Relaxed structures from a DFT study of the etch step (*O)3SiF + CF4(g) → (*O)2SiF2 + *OCF3 (CF4 breaking the Si-O back bond) on amorphous SiO2 with 4.1 OH per nm²

They can include metastable forms, forms that only their symmetry keeps from distorting, and reference structures, such as a clean host or a free molecule. Many lattices were held, and may come from another functional. Learned potentials proposed many of the starting structures, and made any amorphous part.

A slab (1 F, 11 H, 59 O and 29 Si atoms), relaxed in r2SCAN+rVV10 with the first 34 atoms held:
100
Lattice="12.0481 0 0 -0.1842 12.0409 0 0 0 22.5" pbc="T T F"
H 6.495 8.504 6
H 1.397 2.37 6.221
H 5.891 4.253 6.189
H 11.44 11.547 6.236
O 0.269 11.591 6.618
O 0.771 2.226 6.933
O 8.161 3.645 7.092
H 10.633 4.226 7.212
Si 6.606 3.958 7.436
Si 6.571 8.685 7.449
Si 0.771 0.764 7.654
O 7.192 10.182 7.744
H 2.94 4.14 7.884
Si 9.444 3.98 8.027
O 5.941 2.668 8.148
O 7.549 7.546 8.092
O 5.076 8.57 8.086
O 2.237 0.405 8.21
O 6.488 5.182 8.481
O 9.145 0.083 8.704
O 11.695 0.874 8.784
O 9.067 5.368 8.81
O 3.884 10.753 8.875
O 9.703 2.679 8.951
Si 7.654 6.183 8.968
Si 7.948 10.878 9.001
Si 3.326 0.06 9.347
Si 10.2 1.178 9.301
Si 4.285 9.267 9.312
O 8.806 9.659 9.647
O 2.968 8.441 9.835
O 6.863 11.426 10.101
O 5.329 9.28 10.562
O 2.308 11.819 10.685
Si 3.017 4.294 9.329
O 3.005 5.89 9.456
O 4.473 1.165 9.661
Si 5.368 2.516 9.674
O 4.389 3.752 9.989
O 1.811 3.583 10.151
O 7.307 6.439 10.524
Si 2.852 7.018 10.571
O 6.523 2.617 10.829
O 10.337 1.092 10.904
Si 9.202 9.47 11.212
O 1.409 6.785 11.281
O 11.729 3.273 11.539
O 10.687 9.998 11.488
O 4.14 7.022 11.571
Si 1.299 3.305 11.666
O 9.004 7.959 11.714
Si 7.103 11.48 11.704
O 9.036 3.169 11.791
Si 10.453 2.361 11.917
Si 4.963 8.397 11.911
Si 7.602 2.431 12.033
Si 7.655 7.082 11.958
Si 2.012 0.279 12.143
O 7.942 0.851 12.076
O 8.187 10.361 12.106
O 1.951 1.912 12.22
O 0.333 11.785 12.371
O 6.41 7.998 12.499
O 1.699 4.565 12.642
Si 1.18 6.113 12.747
O 5.853 11.273 12.708
O 3.955 9.242 12.846
Si 11.428 10.571 12.804
O 7.949 6.004 13.106
O 0.229 9.309 13.348
O 2.766 11.617 13.269
O 10.746 1.825 13.403
O 11.72 6.118 13.358
O 7.135 2.752 13.558
O 1.964 7.165 13.721
O 10.364 11.216 13.875
Si 3.363 10.264 13.955
H 7.966 10.241 14.317
Si 1.161 8.446 14.363
Si 5.96 11.216 14.358
Si 10.348 0.696 14.478
Si 8.267 6.279 14.688
O 9.697 7.081 14.78
O 7.144 10.204 14.826
O 6.263 0.674 14.914
O 8.808 0.988 14.875
Si 7.405 1.804 14.861
Si 11.209 6.559 14.862
O 2.268 9.496 14.882
O 4.571 10.655 14.937
H 7.047 8.112 15.201
O 8.402 4.828 15.369
O 7.125 7.168 15.396
O 0.132 7.762 15.416
O 11.341 0.91 15.736
O 11.219 5.296 15.886
H 9.098 4.718 16.024
H -0.023 4.796 16.037
F 7.262 2.615 16.191
H 11.359 0.252 16.434

A slab (1 F, 11 H, 59 O and 29 Si atoms), relaxed in r2SCAN+rVV10 with the first 34 atoms held:
100
Lattice="12.0481 0 0 -0.1842 12.0409 0 0 0 27.5" pbc="T T F"
H 6.495 8.504 6
H 1.397 2.37 6.221
H 5.891 4.253 6.189
H 11.44 11.547 6.235
O 0.269 11.591 6.618
O 0.771 2.226 6.933
O 8.161 3.645 7.092
H 10.633 4.226 7.212
Si 6.606 3.958 7.436
Si 6.571 8.685 7.449
Si 0.771 0.764 7.654
O 7.192 10.182 7.743
H 2.94 4.14 7.884
Si 9.444 3.98 8.027
O 5.941 2.668 8.148
O 7.549 7.546 8.092
O 5.076 8.57 8.086
O 2.237 0.405 8.21
O 6.488 5.182 8.481
O 9.145 0.083 8.704
O 11.695 0.874 8.784
O 9.067 5.368 8.81
O 3.884 10.753 8.875
O 9.703 2.679 8.951
Si 7.654 6.183 8.968
Si 7.948 10.878 9
Si 3.326 0.06 9.347
Si 10.2 1.178 9.301
Si 4.285 9.267 9.312
O 8.806 9.659 9.647
O 2.968 8.441 9.835
O 6.863 11.426 10.101
O 5.329 9.28 10.562
O 2.308 11.819 10.685
Si 3.015 4.293 9.329
O 3.002 5.89 9.459
O 4.473 1.165 9.662
Si 5.367 2.517 9.674
O 4.388 3.752 9.989
O 1.81 3.581 10.151
O 7.307 6.44 10.523
Si 2.852 7.019 10.573
O 6.522 2.62 10.829
O 10.337 1.092 10.904
Si 9.201 9.471 11.212
O 1.411 6.786 11.285
O 11.728 3.272 11.541
O 10.687 9.999 11.488
O 4.142 7.022 11.571
Si 1.299 3.304 11.666
O 9.005 7.961 11.715
Si 7.102 11.48 11.704
O 9.035 3.17 11.791
Si 10.452 2.361 11.917
Si 4.964 8.396 11.911
Si 7.601 2.433 12.033
Si 7.656 7.082 11.957
Si 2.012 0.278 12.144
O 7.94 0.853 12.075
O 8.188 10.363 12.106
O 1.95 1.911 12.222
O 0.334 11.783 12.374
O 6.411 7.997 12.498
O 1.699 4.563 12.642
Si 1.181 6.112 12.749
O 5.854 11.273 12.71
O 3.955 9.241 12.846
Si 11.431 10.567 12.804
O 7.953 6.001 13.102
O 0.234 9.303 13.343
O 2.768 11.617 13.269
O 10.743 1.82 13.401
O 11.722 6.118 13.359
O 7.135 2.753 13.558
O 1.967 7.161 13.726
O 10.367 11.209 13.877
Si 3.364 10.264 13.955
H 7.972 10.254 14.338
Si 1.164 8.444 14.363
Si 5.96 11.218 14.36
Si 10.348 0.691 14.475
Si 8.271 6.274 14.684
O 9.697 7.081 14.779
O 7.143 10.206 14.832
O 6.261 0.677 14.913
O 8.806 0.979 14.87
Si 7.408 1.802 14.859
Si 11.21 6.561 14.863
O 2.269 9.496 14.882
O 4.571 10.655 14.938
H 7.044 8.101 15.205
O 8.416 4.819 15.354
O 7.125 7.156 15.394
O 0.133 7.764 15.416
O 11.337 0.912 15.736
O 11.221 5.299 15.889
H 9.1 4.71 16.022
H -0.012 4.823 16.064
F 7.281 2.612 16.191
H 11.366 0.251 16.431

A slab (1 C, 5 F, 11 H, 59 O and 29 Si atoms), relaxed in r2SCAN+rVV10 with the first 34 atoms held:
105
Lattice="12.0481 0 0 -0.1842 12.0409 0 0 0 27.5" pbc="T T F"
H 6.495 8.504 6
H 1.397 2.37 6.221
H 5.891 4.253 6.189
H 11.44 11.547 6.235
O 0.269 11.591 6.618
O 0.771 2.226 6.933
O 8.161 3.645 7.092
H 10.633 4.226 7.212
Si 6.606 3.958 7.436
Si 6.571 8.685 7.449
Si 0.771 0.764 7.654
O 7.192 10.182 7.743
H 2.94 4.14 7.884
Si 9.444 3.98 8.027
O 5.941 2.668 8.148
O 7.549 7.546 8.092
O 5.076 8.57 8.086
O 2.237 0.405 8.21
O 6.488 5.182 8.481
O 9.145 0.083 8.704
O 11.695 0.874 8.784
O 9.067 5.368 8.81
O 3.884 10.753 8.875
O 9.703 2.679 8.951
Si 7.654 6.183 8.968
Si 7.948 10.878 9
Si 3.326 0.06 9.347
Si 10.2 1.178 9.301
Si 4.285 9.267 9.312
O 8.806 9.659 9.647
O 2.968 8.441 9.835
O 6.863 11.426 10.101
O 5.329 9.28 10.562
O 2.308 11.819 10.685
Si 3.014 4.294 9.329
O 2.999 5.89 9.455
O 4.473 1.165 9.662
Si 5.363 2.519 9.672
O 4.388 3.755 9.99
O 1.813 3.573 10.148
O 7.309 6.422 10.53
Si 2.846 7.018 10.571
O 6.52 2.623 10.83
O 10.334 1.086 10.903
Si 9.2 9.464 11.213
O 1.406 6.784 11.279
O 11.731 3.269 11.534
O 10.69 9.978 11.49
O 4.139 7.026 11.563
Si 1.301 3.303 11.665
O 8.994 7.953 11.711
Si 7.105 11.479 11.704
O 9.043 3.176 11.767
Si 10.456 2.359 11.907
Si 4.959 8.397 11.91
Si 7.614 2.436 12.013
Si 7.649 7.075 11.962
Si 2.008 0.274 12.144
O 7.94 0.856 12.079
O 8.189 10.362 12.104
O 1.944 1.908 12.223
O 0.329 11.776 12.365
O 6.406 7.995 12.495
O 1.7 4.566 12.631
Si 1.173 6.114 12.748
O 5.858 11.29 12.718
Si 11.44 10.55 12.802
O 3.966 9.249 12.854
O 7.929 6.015 13.138
O 11.711 6.139 13.338
O 0.249 9.299 13.346
O 2.76 11.612 13.27
O 10.723 1.822 13.397
O 7.181 2.769 13.554
F 4.557 5.268 13.701
O 1.974 7.159 13.716
O 10.371 11.198 13.865
Si 3.357 10.262 13.962
F 4.16 3.182 14.115
Si 1.168 8.429 14.373
H 8 10.312 14.443
Si 5.953 11.23 14.366
Si 10.377 0.667 14.47
C 4.283 4.39 14.65
Si 8.25 6.386 14.706
O 9.694 7.138 14.729
Si 7.447 1.782 14.827
O 6.277 0.694 14.925
O 8.834 0.962 14.885
Si 11.197 6.556 14.855
O 2.278 9.481 14.889
O 7.129 10.217 14.851
O 4.564 10.678 14.94
H 7.003 8.222 15.179
F 3.159 4.721 15.263
O 7.095 7.278 15.378
O 0.137 7.739 15.414
F 5.274 4.377 15.537
O 8.484 5.025 15.554
O 11.373 0.738 15.735
H 7.753 4.469 15.845
O 11.259 5.277 15.838
H 10.379 4.913 16.027
F 7.358 2.679 16.128
H 11.533 1.583 16.162

A slab (1 C, 5 F, 11 H, 59 O and 29 Si atoms), relaxed in r2SCAN+rVV10 with the first 34 atoms held:
105
Lattice="12.0481 0 0 -0.1842 12.0409 0 0 0 27.5" pbc="T T F"
H 6.495 8.504 6
H 1.397 2.37 6.221
H 5.891 4.253 6.189
H 11.44 11.547 6.235
O 0.269 11.591 6.618
O 0.771 2.226 6.933
O 8.161 3.645 7.092
H 10.633 4.226 7.212
Si 6.606 3.958 7.436
Si 6.571 8.685 7.449
Si 0.771 0.764 7.654
O 7.192 10.182 7.743
H 2.94 4.14 7.884
Si 9.444 3.98 8.027
O 5.941 2.668 8.148
O 7.549 7.546 8.092
O 5.076 8.57 8.086
O 2.237 0.405 8.21
O 6.488 5.182 8.481
O 9.145 0.083 8.704
O 11.695 0.874 8.784
O 9.067 5.368 8.81
O 3.884 10.753 8.875
O 9.703 2.679 8.951
Si 7.654 6.183 8.968
Si 7.948 10.878 9
Si 3.326 0.06 9.347
Si 10.2 1.178 9.301
Si 4.285 9.267 9.312
O 8.806 9.659 9.647
O 2.968 8.441 9.835
O 6.863 11.426 10.101
O 5.329 9.28 10.562
O 2.308 11.819 10.685
Si 2.938 4.277 9.35
O 2.965 5.874 9.49
Si 5.331 2.523 9.636
O 4.485 1.147 9.66
O 4.31 3.708 9.995
O 1.713 3.585 10.187
O 7.343 6.457 10.526
Si 2.86 7.023 10.594
O 6.584 2.69 10.655
O 10.252 1.04 10.907
Si 9.277 9.516 11.196
O 1.449 6.795 11.354
O 10.824 9.887 11.401
O 4.165 7.035 11.569
Si 1.281 3.26 11.731
Si 7.155 11.531 11.706
O 11.716 3.068 11.781
O 8.995 8.039 11.755
Si 7.542 2.543 11.938
O 9.044 3.145 11.897
Si 4.989 8.404 11.918
Si 10.381 2.198 12.041
Si 7.686 7.105 11.958
O 8.396 10.566 12.066
Si 2.057 0.275 12.156
O 7.734 0.973 12.17
O 2.027 1.903 12.248
O 0.363 11.785 12.321
O 6.434 7.999 12.502
O 1.669 4.535 12.676
Si 11.644 10.416 12.688
Si 1.21 6.097 12.806
O 5.986 11.132 12.751
O 4.027 9.247 12.899
F 4.887 4.257 12.972
F 4.93 2.095 13.148
O 8.003 6.004 13.078
O 0.61 9.233 13.092
O 6.84 3.246 13.254
O 2.809 11.611 13.275
O 11.734 6.192 13.354
O 10.403 1.501 13.492
C 5.536 3.242 13.553
O 2.055 7.063 13.824
O 10.642 10.875 13.893
Si 3.445 10.296 13.99
Si 1.308 8.432 14.335
Si 6.148 11.025 14.379
H 8.017 9.793 14.479
Si 10.737 0.32 14.555
Si 8.33 6.215 14.668
O 9.69 7.113 14.762
O 7.117 9.793 14.831
F 5.374 3.344 14.871
Si 11.237 6.657 14.863
O 2.385 9.484 14.921
O 4.666 10.763 14.944
O 6.921 0.367 14.985
O 0.105 0.579 15.288
O 8.721 4.796 15.344
H 6.912 7.848 15.278
O 0.119 7.93 15.314
H 8.091 4.074 15.439
O 7.108 6.914 15.443
O 9.512 0.291 15.616
H 0.271 1.412 15.735
O 11.431 5.453 15.922
H 10.625 4.93 16.044
Si 8.049 0.74 16.066
F 7.997 2.307 16.259
F 7.726 0.099 17.458

A slab (1 C, 5 F, 11 H, 59 O and 29 Si atoms), relaxed in r2SCAN+rVV10 with the first 34 atoms held:
105
Lattice="12.0481 0 0 -0.1842 12.0409 0 0 0 27.5" pbc="T T F"
H 6.495 8.504 6
H 1.397 2.37 6.221
H 5.891 4.253 6.189
H 11.44 11.547 6.235
O 0.269 11.591 6.618
O 0.771 2.226 6.933
O 8.161 3.645 7.092
H 10.633 4.226 7.212
Si 6.606 3.958 7.436
Si 6.571 8.685 7.449
Si 0.771 0.764 7.654
O 7.192 10.182 7.743
H 2.94 4.14 7.884
Si 9.444 3.98 8.027
O 5.941 2.668 8.148
O 7.549 7.546 8.092
O 5.076 8.57 8.086
O 2.237 0.405 8.21
O 6.488 5.182 8.481
O 9.145 0.083 8.704
O 11.695 0.874 8.784
O 9.067 5.368 8.81
O 3.884 10.753 8.875
O 9.703 2.679 8.951
Si 7.654 6.183 8.968
Si 7.948 10.878 9
Si 3.326 0.06 9.347
Si 10.2 1.178 9.301
Si 4.285 9.267 9.312
O 8.806 9.659 9.647
O 2.968 8.441 9.835
O 6.863 11.426 10.101
O 5.329 9.28 10.562
O 2.308 11.819 10.685
Si 3.015 4.295 9.328
O 3.007 5.891 9.453
O 4.473 1.165 9.662
Si 5.363 2.518 9.67
O 4.389 3.754 9.99
O 1.813 3.578 10.149
O 7.31 6.423 10.53
Si 2.848 7.018 10.57
O 6.521 2.621 10.827
O 10.332 1.085 10.903
Si 9.201 9.465 11.213
O 1.407 6.778 11.275
O 11.731 3.265 11.534
O 10.689 9.984 11.491
O 4.139 7.025 11.565
Si 1.301 3.304 11.665
O 8.995 7.955 11.712
Si 7.104 11.479 11.704
O 9.041 3.175 11.77
Si 10.455 2.358 11.909
Si 4.959 8.397 11.91
Si 7.611 2.436 12.013
Si 7.649 7.077 11.962
Si 2.01 0.276 12.144
O 7.938 0.856 12.083
O 8.189 10.363 12.104
O 1.95 1.91 12.222
O 0.331 11.781 12.369
O 6.406 7.997 12.494
O 1.696 4.564 12.636
Si 1.173 6.114 12.747
O 5.857 11.286 12.715
Si 11.437 10.556 12.804
O 3.964 9.248 12.851
O 7.928 6.017 13.14
O 11.711 6.139 13.337
O 2.763 11.614 13.27
O 10.723 1.824 13.399
O 0.243 9.304 13.352
F 4.598 4.979 13.544
O 7.168 2.77 13.551
O 1.972 7.165 13.71
O 10.365 11.205 13.865
Si 3.357 10.262 13.961
Si 1.165 8.432 14.373
H 8.002 10.309 14.426
Si 5.954 11.225 14.363
Si 10.371 0.673 14.474
F 4.198 3.066 14.474
C 4.339 4.368 14.688
Si 8.25 6.39 14.707
O 9.696 7.137 14.729
Si 7.435 1.785 14.825
O 7.136 10.217 14.845
O 6.275 0.688 14.922
O 8.831 0.98 14.891
Si 11.198 6.555 14.854
O 2.276 9.483 14.888
O 4.567 10.67 14.94
F 3.231 4.852 15.222
H 7.018 8.236 15.177
O 7.101 7.292 15.376
O 0.139 7.737 15.414
F 5.349 4.567 15.531
O 8.477 5.029 15.557
O 11.364 0.736 15.741
H 7.743 4.475 15.842
O 11.258 5.276 15.838
H 10.377 4.914 16.028
F 7.325 2.687 16.121
H 11.5 1.573 16.192

A slab (1 C, 5 F, 11 H, 59 O and 29 Si atoms), relaxed in r2SCAN+rVV10 with the first 34 atoms held:
105
Lattice="12.0481 0 0 -0.1842 12.0409 0 0 0 27.5" pbc="T T F"
H 6.495 8.504 6
H 1.397 2.37 6.221
H 5.891 4.253 6.189
H 11.44 11.547 6.235
O 0.269 11.591 6.618
O 0.771 2.226 6.933
O 8.161 3.645 7.092
H 10.633 4.226 7.212
Si 6.606 3.958 7.436
Si 6.571 8.685 7.449
Si 0.771 0.764 7.654
O 7.192 10.182 7.743
H 2.94 4.14 7.884
Si 9.444 3.98 8.027
O 5.941 2.668 8.148
O 7.549 7.546 8.092
O 5.076 8.57 8.086
O 2.237 0.405 8.21
O 6.488 5.182 8.481
O 9.145 0.083 8.704
O 11.695 0.874 8.784
O 9.067 5.368 8.81
O 3.884 10.753 8.875
O 9.703 2.679 8.951
Si 7.654 6.183 8.968
Si 7.948 10.878 9
Si 3.326 0.06 9.347
Si 10.2 1.178 9.301
Si 4.285 9.267 9.312
O 8.806 9.659 9.647
O 2.968 8.441 9.835
O 6.863 11.426 10.101
O 5.329 9.28 10.562
O 2.308 11.819 10.685
Si 3.012 4.295 9.329
O 3.002 5.891 9.459
O 4.474 1.164 9.663
Si 5.363 2.519 9.672
O 4.386 3.753 9.99
O 1.808 3.578 10.148
O 7.308 6.425 10.529
Si 2.847 7.02 10.574
O 6.52 2.626 10.83
O 10.333 1.085 10.903
Si 9.2 9.465 11.212
O 1.407 6.788 11.284
O 11.729 3.265 11.539
O 10.689 9.984 11.481
O 4.139 7.027 11.567
Si 1.299 3.306 11.666
O 8.995 7.955 11.713
Si 7.104 11.479 11.704
O 9.044 3.172 11.78
Si 10.457 2.353 11.914
Si 4.959 8.399 11.911
Si 7.612 2.435 12.015
Si 7.648 7.076 11.962
Si 2.009 0.281 12.141
O 7.94 0.856 12.073
O 8.188 10.362 12.107
O 1.951 1.913 12.218
O 0.328 11.787 12.358
O 6.407 7.998 12.496
O 1.693 4.569 12.634
O 5.858 11.292 12.718
Si 1.17 6.117 12.752
Si 11.448 10.552 12.788
O 3.964 9.252 12.851
O 7.927 6.012 13.133
O 11.707 6.154 13.338
O 0.271 9.304 13.315
O 2.758 11.618 13.27
O 10.729 1.81 13.401
O 7.17 2.757 13.557
F 4.548 5.135 13.677
O 1.975 7.158 13.722
O 10.385 11.184 13.869
Si 3.355 10.267 13.959
F 4.025 3.114 14.249
Si 1.169 8.436 14.361
H 7.971 10.27 14.37
Si 5.949 11.227 14.367
Si 10.372 0.661 14.468
C 4.231 4.348 14.692
Si 8.25 6.37 14.704
O 9.686 7.137 14.726
Si 7.443 1.767 14.826
O 7.129 10.213 14.842
O 6.265 0.688 14.936
O 8.817 0.922 14.856
Si 11.194 6.573 14.856
O 2.272 9.49 14.887
O 4.56 10.675 14.942
H 6.991 8.195 15.18
F 3.141 4.794 15.29
O 7.091 7.253 15.384
O 0.121 7.777 15.401
O 8.496 5.004 15.536
F 5.235 4.335 15.566
O 11.346 0.889 15.731
H 7.77 4.446 15.835
O 11.302 5.322 15.863
H 10.467 4.859 16.021
F 7.378 2.661 16.129
H 11.42 0.215 16.409

A slab (1 C, 5 F, 11 H, 59 O and 29 Si atoms), relaxed in r2SCAN+rVV10 with the first 34 atoms held:
105
Lattice="12.0481 0 0 -0.1842 12.0409 0 0 0 27.5" pbc="T T F"
H 6.495 8.504 6
H 1.397 2.37 6.221
H 5.891 4.253 6.189
H 11.44 11.547 6.235
O 0.269 11.591 6.618
O 0.771 2.226 6.933
O 8.161 3.645 7.092
H 10.633 4.226 7.212
Si 6.606 3.958 7.436
Si 6.571 8.685 7.449
Si 0.771 0.764 7.654
O 7.192 10.182 7.743
H 2.94 4.14 7.884
Si 9.444 3.98 8.027
O 5.941 2.668 8.148
O 7.549 7.546 8.092
O 5.076 8.57 8.086
O 2.237 0.405 8.21
O 6.488 5.182 8.481
O 9.145 0.083 8.704
O 11.695 0.874 8.784
O 9.067 5.368 8.81
O 3.884 10.753 8.875
O 9.703 2.679 8.951
Si 7.654 6.183 8.968
Si 7.948 10.878 9
Si 3.326 0.06 9.347
Si 10.2 1.178 9.301
Si 4.285 9.267 9.312
O 8.806 9.659 9.647
O 2.968 8.441 9.835
O 6.863 11.426 10.101
O 5.329 9.28 10.562
O 2.308 11.819 10.685
Si 3.015 4.295 9.328
O 3.005 5.891 9.453
O 4.473 1.165 9.662
Si 5.363 2.518 9.671
O 4.388 3.754 9.991
O 1.813 3.576 10.147
O 7.309 6.422 10.53
Si 2.847 7.018 10.57
O 6.52 2.621 10.828
O 10.331 1.085 10.903
Si 9.201 9.465 11.213
O 1.407 6.78 11.276
O 11.73 3.265 11.531
O 10.689 9.983 11.492
O 4.139 7.026 11.564
Si 1.3 3.303 11.663
O 8.995 7.954 11.712
Si 7.104 11.478 11.704
O 9.041 3.174 11.77
Si 10.455 2.358 11.908
Si 4.958 8.397 11.91
Si 7.611 2.436 12.013
Si 7.649 7.077 11.962
Si 2.009 0.275 12.144
O 7.937 0.855 12.084
O 8.189 10.363 12.104
O 1.948 1.909 12.222
O 0.331 11.779 12.369
O 6.406 7.997 12.495
O 1.694 4.564 12.633
Si 1.172 6.114 12.746
O 5.856 11.285 12.715
Si 11.438 10.555 12.805
O 3.964 9.248 12.852
O 7.927 6.017 13.14
O 11.71 6.14 13.336
O 2.762 11.613 13.271
O 10.724 1.824 13.398
O 0.243 9.303 13.353
F 4.595 5.001 13.516
O 7.17 2.77 13.552
O 1.972 7.164 13.71
O 10.367 11.205 13.867
Si 3.357 10.261 13.962
F 4.183 3.062 14.384
Si 1.165 8.431 14.373
H 8.002 10.308 14.427
Si 5.954 11.225 14.363
Si 10.374 0.673 14.474
C 4.331 4.356 14.639
Si 8.249 6.39 14.708
O 9.695 7.136 14.73
Si 7.438 1.785 14.826
O 7.135 10.216 14.845
O 6.277 0.688 14.922
O 8.833 0.979 14.892
Si 11.197 6.554 14.854
O 2.277 9.481 14.889
O 4.567 10.671 14.94
F 3.227 4.829 15.189
H 7.015 8.234 15.179
O 7.1 7.289 15.378
O 0.139 7.736 15.415
F 5.342 4.522 15.489
O 8.478 5.027 15.557
O 11.368 0.738 15.74
H 7.745 4.473 15.844
O 11.258 5.273 15.835
H 10.378 4.912 16.027
F 7.329 2.685 16.123
H 11.505 1.575 16.19

A slab (1 C, 5 F, 11 H, 59 O and 29 Si atoms), relaxed in r2SCAN+rVV10 with the first 34 atoms held:
105
Lattice="12.0481 0 0 -0.1842 12.0409 0 0 0 27.5" pbc="T T F"
H 6.495 8.504 6
H 1.397 2.37 6.221
H 5.891 4.253 6.189
H 11.44 11.547 6.235
O 0.269 11.591 6.618
O 0.771 2.226 6.933
O 8.161 3.645 7.092
H 10.633 4.226 7.212
Si 6.606 3.958 7.436
Si 6.571 8.685 7.449
Si 0.771 0.764 7.654
O 7.192 10.182 7.743
H 2.94 4.14 7.884
Si 9.444 3.98 8.027
O 5.941 2.668 8.148
O 7.549 7.546 8.092
O 5.076 8.57 8.086
O 2.237 0.405 8.21
O 6.488 5.182 8.481
O 9.145 0.083 8.704
O 11.695 0.874 8.784
O 9.067 5.368 8.81
O 3.884 10.753 8.875
O 9.703 2.679 8.951
Si 7.654 6.183 8.968
Si 7.948 10.878 9
Si 3.326 0.06 9.347
Si 10.2 1.178 9.301
Si 4.285 9.267 9.312
O 8.806 9.659 9.647
O 2.968 8.441 9.835
O 6.863 11.426 10.101
O 5.329 9.28 10.562
O 2.308 11.819 10.685
Si 3.014 4.294 9.328
O 3.004 5.89 9.461
O 4.473 1.164 9.661
Si 5.362 2.517 9.668
O 4.386 3.752 9.99
O 1.809 3.571 10.139
O 7.312 6.423 10.531
Si 2.845 7.02 10.574
O 6.526 2.62 10.816
O 10.339 1.091 10.904
Si 9.202 9.469 11.214
O 1.401 6.788 11.277
O 11.736 3.274 11.543
O 10.688 9.992 11.497
O 4.135 7.025 11.574
Si 1.306 3.308 11.661
O 8.999 7.958 11.711
Si 7.105 11.482 11.704
O 9.045 3.179 11.765
Si 10.459 2.364 11.91
Si 4.959 8.398 11.911
Si 7.615 2.439 12.002
Si 7.653 7.081 11.961
Si 2.009 0.277 12.144
O 7.942 0.858 12.079
O 8.186 10.363 12.104
O 1.952 1.911 12.216
O 0.331 11.782 12.381
O 6.407 7.997 12.493
O 1.72 4.574 12.617
Si 1.183 6.118 12.749
O 5.856 11.293 12.714
Si 11.427 10.565 12.816
O 3.967 9.254 12.852
O 7.938 6.025 13.141
O 2.766 11.62 13.27
O 10.719 1.832 13.403
O 11.729 6.117 13.359
O 0.222 9.31 13.375
O 7.159 2.779 13.533
O 1.976 7.181 13.703
O 10.344 11.218 13.865
Si 3.358 10.267 13.961
Si 1.165 8.438 14.378
H 8.005 10.328 14.429
Si 5.952 11.236 14.361
Si 10.357 0.686 14.479
Si 8.266 6.399 14.706
O 9.715 7.139 14.728
Si 7.418 1.805 14.814
O 7.138 10.236 14.848
O 6.262 0.703 14.914
O 8.817 1.008 14.896
F 3.296 2.997 14.941
Si 11.212 6.549 14.871
O 2.276 9.492 14.887
O 4.568 10.675 14.94
F 1.134 2.988 15.042
H 7.025 8.242 15.176
O 7.121 7.3 15.381
O 0.156 7.729 15.427
F 2.24 4.785 15.549
C 2.246 3.463 15.599
O 8.49 5.036 15.557
O 11.34 0.738 15.753
H 7.76 4.477 15.842
O 11.255 5.282 15.871
H 10.371 4.922 16.047
H 11.562 1.589 16.137
F 7.276 2.727 16.095
F 2.3 3.065 16.86

A slab (1 C, 5 F, 11 H, 59 O and 29 Si atoms), relaxed in r2SCAN+rVV10 with the first 34 atoms held:
105
Lattice="12.0481 0 0 -0.1842 12.0409 0 0 0 27.5" pbc="T T F"
H 6.495 8.504 6
H 1.397 2.37 6.221
H 5.891 4.253 6.189
H 11.44 11.547 6.235
O 0.269 11.591 6.618
O 0.771 2.226 6.933
O 8.161 3.645 7.092
H 10.633 4.226 7.212
Si 6.606 3.958 7.436
Si 6.571 8.685 7.449
Si 0.771 0.764 7.654
O 7.192 10.182 7.743
H 2.94 4.14 7.884
Si 9.444 3.98 8.027
O 5.941 2.668 8.148
O 7.549 7.546 8.092
O 5.076 8.57 8.086
O 2.237 0.405 8.21
O 6.488 5.182 8.481
O 9.145 0.083 8.704
O 11.695 0.874 8.784
O 9.067 5.368 8.81
O 3.884 10.753 8.875
O 9.703 2.679 8.951
Si 7.654 6.183 8.968
Si 7.948 10.878 9
Si 3.326 0.06 9.347
Si 10.2 1.178 9.301
Si 4.285 9.267 9.312
O 8.806 9.659 9.647
O 2.968 8.441 9.835
O 6.863 11.426 10.101
O 5.329 9.28 10.562
O 2.308 11.819 10.685
Si 2.956 4.273 9.351
O 2.987 5.87 9.494
Si 5.345 2.515 9.642
O 4.483 1.148 9.66
O 4.325 3.704 10.006
O 1.725 3.579 10.18
O 7.334 6.433 10.536
Si 2.869 7.023 10.594
O 6.599 2.648 10.659
O 10.272 1.059 10.908
Si 9.254 9.49 11.201
O 1.455 6.787 11.346
O 10.799 9.87 11.419
O 4.169 7.043 11.577
Si 1.279 3.262 11.72
O 9.003 7.997 11.726
Si 7.151 11.516 11.708
O 11.709 3.109 11.77
O 9.027 3.158 11.904
Si 4.987 8.417 11.923
Si 10.376 2.231 12.027
Si 7.536 2.51 11.965
Si 7.672 7.104 11.964
Si 2.035 0.267 12.147
O 8.344 10.503 12.072
O 7.82 0.94 12.152
O 1.992 1.891 12.243
O 0.349 11.755 12.303
O 6.441 8.036 12.492
O 1.7 4.527 12.666
Si 11.635 10.388 12.693
O 5.926 11.236 12.736
Si 1.232 6.085 12.799
O 4.023 9.261 12.898
O 0.585 9.202 13.121
O 7.952 6.058 13.152
O 6.733 3.065 13.258
O 2.775 11.606 13.273
O 11.762 6.158 13.36
O 10.437 1.533 13.486
O 2.082 7.052 13.809
O 10.662 10.889 13.909
Si 3.427 10.299 13.988
F 4.381 2.437 14.164
Si 1.319 8.401 14.346
Si 6.022 11.38 14.376
Si 10.828 0.35 14.506
Si 5.923 2.4 14.471
Si 8.275 6.456 14.713
O 9.734 7.172 14.729
O 6.39 0.901 14.785
Si 11.242 6.624 14.856
O 2.382 9.472 14.924
O 4.619 10.825 14.937
O 7.203 10.471 14.996
O 0.181 0.637 15.246
H 7.154 8.37 15.173
H 8.05 10.885 15.212
O 0.166 7.854 15.344
O 7.157 7.419 15.353
H 0.408 1.522 15.543
O 9.57 0.23 15.603
O 8.44 5.1 15.587
F 6.159 3.299 15.748
H 7.673 4.556 15.797
F 8.84 2.308 15.937
O 11.33 5.384 15.888
H 10.472 4.99 16.103
C 9.215 1.146 16.515
F 8.193 0.692 17.233
F 10.222 1.444 17.352
